Relaxed surfaces of S3AlLu (P-3m1)

Miller indices refer to the conventional cell with roughly a = 3.8 Å, c = 18.3 Å. A slab's termination, or an adsorbate's site, needn't be the most stable one. Unless it was free, the lattice is the bulk crystal's, which may come from another functional.

A (0001) slab (2 Al, 2 Lu and 6 S atoms), relaxed in r2SCAN+rVV10:
10
Lattice="3.7871 0 0 -1.8936 3.2797 0 0 0 30.4954" pbc="T T F"
S 0 2.186 7.62
Lu 0 0 8.908
S 1.894 1.093 10.6
Al 1.894 1.093 12.756
S 0 2.186 13.646
S 1.894 1.093 16.849
Al 0 2.186 17.739
S 0 2.186 19.896
Lu 0 0 21.587
S 1.894 1.093 22.875

A (0001) slab (2 Al, 2 Lu and 6 S atoms), relaxed in r2SCAN+rVV10:
10
Lattice="3.7871 0 0 -1.8936 3.2797 0 0 0 30.3806" pbc="T T F"
S 1.894 1.093 7.616
Al 0 2.186 8.512
S 0 2.186 10.669
Lu 0 0 12.359
S 1.894 1.093 13.648
S 0 2.186 16.732
Lu 0 0 18.021
S 1.894 1.093 19.711
Al 1.894 1.093 21.868
S 0 2.186 22.765

A (0001) slab (4 Al, 4 Lu and 12 S atoms), relaxed in r2SCAN+rVV10 with the first 10 atoms held:
20
Lattice="3.7871 0 0 -1.8936 3.2797 0 0 0 48.7095" pbc="T T F"
S 0 2.186 16.727
Lu 0 0 18.023
S 1.894 1.093 19.718
Al 1.894 1.093 21.873
S 0 2.186 22.761
S 1.894 1.093 25.949
Al 0 2.186 26.837
S 0 2.186 28.992
Lu 0 0 30.686
S 1.894 1.093 31.982
S 1.894 1.093 7.616
Al 0 2.186 8.512
S 0 2.186 10.669
Lu 0 0 12.359
S 1.894 1.093 13.648
S 0 2.186 35.061
Lu 0 0 36.35
S 1.894 1.093 38.04
Al 1.894 1.093 40.197
S 0 2.186 41.094
